Relaxed structures: In0.375Ga0.625As0.875Sb0.125/AlAs0.375Sb0.625 on InP(001)

Each layer is strained to the substrate's lattice, and an alloy is one quasirandom cell.

A superlattice of the two layers (Al24As33Ga15In9Sb15), relaxed in r2SCAN:
96
Lattice="8.3226 0 0 0 8.3226 0 0 0 35.7601" pbc="T T T"
In 4.12 0.014 0.707
Ga 4.123 4.143 0.687
In 0.043 0.077 0.782
In 0.04 4.088 0.77
As 6.12 4.14 2.163
As 6.222 0.028 2.281
As 2.207 4.139 2.266
As 2.104 0.029 2.392
Ga 6.188 2.117 3.629
Ga 6.208 6.215 3.556
Ga 2.139 2.12 3.734
Ga 2.123 6.211 3.659
As 8.285 6.146 4.917
As 8.281 2.189 4.992
As 4.211 6.24 5.034
As 4.212 2.084 5.137
Ga 8.22 4.204 6.427
Ga 4.253 4.203 6.465
Ga 4.257 8.279 6.474
In 8.24 8.296 6.452
Sb 2.067 4.234 7.927
As 6.242 4.252 7.916
As 6.145 8.226 8.032
Sb 2.183 8.246 8.057
In 6.201 2.115 9.476
Ga 6.206 6.199 9.466
Ga 2.111 6.19 9.649
In 2.118 2.127 9.701
As 8.275 6.231 10.889
As 4.208 6.124 11.018
As 8.255 2.076 11.092
As 4.232 2.198 11.217
Ga 4.207 4.21 12.625
In 8.284 4.213 12.579
In 4.203 8.274 12.583
In 8.28 8.258 12.575
As 2.164 4.195 14.037
As 2.078 8.298 14.11
As 6.166 4.199 14.155
As 6.245 8.295 14.228
Ga 2.088 2.1 15.41
Ga 6.238 2.099 15.528
Ga 2.102 6.23 15.474
Ga 6.228 6.231 15.599
As 0.056 2.102 16.866
As 4.107 2.085 16.86
As 0.058 6.224 16.905
As 4.109 6.24 16.938
Al 0.121 0.008 18.253
Al 4.05 0.031 18.255
Al 4.05 4.132 18.264
Al 0.122 4.156 18.282
Sb 6.24 0.024 19.732
Sb 6.235 4.139 19.745
As 2.092 0.022 19.763
As 2.097 4.141 19.776
Al 2.155 6.244 21.136
Al 2.089 2.079 21.209
Al 6.14 6.245 21.297
Al 6.243 2.079 21.37
As 0.039 2.08 22.677
As 4.128 2.079 22.677
Sb 0.028 6.243 22.736
As 4.109 6.243 22.679
Al 4.142 0.004 24.07
Al 4.142 4.157 24.072
Al 0.013 0.135 24.195
Al 0.013 4.027 24.195
Sb 2.119 0.045 25.749
Sb 6.2 0.042 25.748
Sb 2.117 4.116 25.754
Sb 6.201 4.118 25.752
Al 2.08 6.245 27.284
Al 6.247 6.244 27.325
Al 2.194 2.077 27.414
Al 6.115 2.077 27.448
Sb 0.021 2.069 28.929
As 4.127 2.077 28.926
Sb 4.137 6.244 28.913
Sb 0.032 6.252 28.933
Al 4.067 0.111 30.421
Al 4.069 4.049 30.41
Al 0.118 4.157 30.533
Al 0.114 0.004 30.575
As 2.152 0.035 31.993
Sb 6.19 0.037 32.002
As 2.137 4.125 31.958
Sb 6.212 4.123 31.96
Al 2.222 6.224 33.325
Al 2.113 2.099 33.439
Al 6.076 6.222 33.524
Al 6.234 2.101 33.637
Sb 0.042 6.247 34.818
As 0.062 2.08 34.854
As 4.117 2.17 34.938
As 4.09 6.151 34.958
